Relaxed structures: Im-3m Li(111) on I4/mcm Ta2Si(112)

2 cells of Li(111) on 1 of Ta2Si(112), with [10-1] along [11-1]; the film is strained by +2.4% and +2.2% in the plane and −0.8% along its normal. The learned potential PET-MAD placed the film on the substrate, for up to three pairs of terminations. DFT then relaxed up to 6 Å on each side of the interface, with the rest of the substrate held and the rest of the film rigid, and the same atoms of each slab alone.

The interface (Li24Si12Ta24), relaxed in r2SCAN+rVV10:
60
Lattice="5.0281 0 0 0 8.7009 0 0 0 38.4" pbc="T T F"
Ta 1.909 6.529 7.671
Si 3.271 0.028 7.807
Si 3.269 4.323 7.806
Ta 0.795 0.766 8.183
Ta 0.794 3.595 8.182
Ta 4.459 6.526 8.777
Ta 3.132 2.177 9.352
Si 4.379 0.017 10.198
Si 4.38 4.337 10.2
Ta 1.904 5.105 10.18
Ta 1.904 7.948 10.173
Ta 0.715 2.176 10.879
Ta 4.342 6.527 11.674
Si 0.62 0.006 12.343
Si 0.619 4.347 12.345
Ta 3.139 0.798 12.357
Ta 3.139 3.55 12.354
Ta 1.888 6.526 13.047
Ta 0.585 2.175 13.802
Si 1.875 4.353 14.522
Ta 4.389 5.102 14.514
Ta 4.386 7.953 14.518
Si 1.871 8.697 14.526
Ta 3.152 2.172 15.235
Ta 1.846 6.522 15.995
Ta 0.589 0.747 16.707
Ta 0.601 3.595 16.698
Si 3.141 4.357 16.703
Si 3.125 8.691 16.718
Ta 4.423 6.527 17.43
Ta 3.101 2.18 18.161
Ta 1.808 5.133 18.784
Ta 1.801 7.936 18.829
Si 4.354 4.37 18.98
Si 4.337 8.688 19.001
Ta 0.67 2.18 19.317
Li 4.301 6.518 20.231
Li 3.036 3.441 20.901
Li 2.986 0.873 21.036
Li 0.35 0.021 21.475
Li 0.458 4.351 21.467
Li 2.042 6.442 21.59
Li 1.165 2.208 22.971
Li 4.276 6.566 23.208
Li 3.696 3.658 23.792
Li 1.704 8.085 23.983
Li 4.035 0.807 24.651
Li 1.367 5.07 24.733
Li 1.408 2.19 25.963
Li 3.922 6.54 25.963
Li 3.923 3.638 26.829
Li 1.408 7.988 26.829
Li 3.922 0.737 27.945
Li 1.408 5.087 27.945
Li 1.406 2.185 28.989
Li 3.92 6.536 28.989
Li 3.919 3.639 29.636
Li 1.405 7.99 29.636
Li 3.912 0.737 30.909
Li 1.398 5.087 30.909

The strained slab of Im-3m Li(111) alone (Li24), relaxed in r2SCAN+rVV10:
24
Lattice="5.0281 0 0 0 8.7009 0 0 0 24" pbc="T T F"
Li 1.382 2.164 6.426
Li 3.896 6.515 6.426
Li 3.896 3.616 7.634
Li 1.382 7.966 7.634
Li 3.896 0.711 8.328
Li 1.382 5.061 8.328
Li 1.382 2.158 9.431
Li 3.896 6.508 9.431
Li 3.896 3.611 10.478
Li 1.381 7.962 10.478
Li 3.895 0.71 11.398
Li 1.381 5.06 11.398
Li 1.38 2.152 12.512
Li 3.894 6.503 12.512
Li 3.895 3.601 13.379
Li 1.381 7.951 13.379
Li 3.895 0.7 14.495
Li 1.381 5.05 14.495
Li 1.379 2.148 15.539
Li 3.893 6.499 15.539
Li 3.892 3.602 16.185
Li 1.378 7.953 16.185
Li 3.885 0.7 17.459
Li 1.371 5.05 17.459

The interface (Li24Si12Ta24), relaxed in r2SCAN+rVV10:
60
Lattice="5.0281 0 0 0 8.7009 0 0 0 38.4" pbc="T T F"
Ta 3.065 2.181 7.393
Ta 1.736 6.527 8.236
Si 3.229 4.441 8.422
Si 3.228 8.615 8.411
Ta 0.721 0.779 8.623
Ta 0.725 3.577 8.613
Ta 4.421 6.53 9.414
Ta 3.086 2.178 10.037
Si 4.394 0.029 10.758
Si 4.398 4.324 10.755
Ta 1.909 5.104 10.766
Ta 1.908 7.946 10.761
Ta 0.688 2.175 11.441
Ta 4.328 6.526 12.267
Si 0.604 0 12.93
Ta 3.118 0.753 12.93
Ta 3.118 3.597 12.93
Si 0.604 4.351 12.93
Ta 1.888 6.526 13.643
Ta 0.585 2.175 14.398
Si 1.855 4.353 15.12
Ta 4.365 5.103 15.12
Ta 4.374 7.939 15.11
Si 1.861 8.694 15.115
Ta 3.141 2.176 15.806
Ta 1.786 6.523 16.594
Ta 0.62 0.747 17.297
Ta 0.609 3.598 17.307
Si 3.127 4.36 17.29
Si 3.151 8.68 17.266
Ta 4.358 6.513 18.08
Ta 2.975 2.157 18.62
Ta 1.801 7.891 19.293
Ta 1.781 5.153 19.352
Si 4.334 0.021 19.574
Si 4.318 4.287 19.577
Li 0.572 2.133 20.116
Li 3.902 6.495 20.871
Li 2.887 3.264 21.453
Li 3.148 0.542 21.809
Li 0.893 7.681 21.933
Li 0.324 4.465 22.121
Li 0.434 1.593 23.233
Li 2.569 5.828 23.23
Li 2.84 2.924 24.275
Li 4.892 7.186 24.371
Li 2.517 8.693 24.991
Li 0.196 4.319 25.138
Li 0.079 1.405 26.296
Li 2.593 5.755 26.296
Li 2.594 2.853 27.163
Li 0.08 7.203 27.163
Li 0.08 4.302 28.279
Li 2.594 8.653 28.279
Li 0.078 1.4 29.323
Li 2.592 5.751 29.323
Li 2.591 2.855 29.969
Li 0.077 7.205 29.969
Li 0.069 4.302 31.243
Li 2.583 8.653 31.243

The interface (Li24Si12Ta24), relaxed in r2SCAN+rVV10:
60
Lattice="5.0281 0 0 0 8.7009 0 0 0 36" pbc="T T F"
Si 3.297 4.392 6.519
Si 3.303 8.662 6.517
Ta 0.777 0.84 6.787
Ta 0.773 3.519 6.786
Ta 4.55 6.526 7.411
Ta 3.156 2.176 7.954
Ta 1.884 5.106 8.741
Ta 1.885 7.946 8.736
Si 4.384 0.031 8.778
Si 4.383 4.323 8.778
Ta 0.73 2.176 9.496
Ta 4.336 6.528 10.212
Ta 3.139 0.787 10.924
Ta 3.138 3.562 10.921
Si 0.62 4.359 10.923
Si 0.622 8.694 10.922
Ta 1.888 6.526 11.619
Ta 0.585 2.175 12.374
Si 1.868 0 13.087
Si 1.868 4.351 13.087
Ta 4.382 5.104 13.087
Ta 4.382 7.948 13.087
Ta 3.165 2.176 13.819
Ta 1.831 6.526 14.565
Ta 0.573 0.749 15.264
Ta 0.572 3.602 15.266
Si 3.117 4.375 15.288
Si 3.116 8.68 15.286
Ta 4.415 6.526 16.026
Ta 3.084 2.179 16.7
Ta 1.814 5.083 17.425
Ta 1.838 7.961 17.436
Si 4.36 0.02 17.56
Si 4.344 4.323 17.575
Ta 0.691 2.174 17.858
Ta 3.927 6.527 18.772
Li 3.099 1.093 19.393
Li 2.992 3.559 19.53
Li 0.595 0.038 19.913
Li 0.48 4.011 20.145
Li 1.509 6.32 20.214
Li 3.295 8.215 21.385
Li 0.953 1.772 21.767
Li 3.682 5.582 21.794
Li 3.488 2.816 22.447
Li 0.778 7.504 22.745
Li 1.03 4.56 23.471
Li 3.37 0.308 23.94
Li 0.922 1.746 24.73
Li 3.436 6.096 24.73
Li 3.437 3.194 25.596
Li 0.923 7.545 25.596
Li 3.437 0.293 26.712
Li 0.922 4.644 26.712
Li 0.92 1.742 27.757
Li 3.434 6.092 27.757
Li 3.433 3.196 28.403
Li 0.919 7.546 28.403
Li 3.426 0.293 29.676
Li 0.912 4.644 29.676
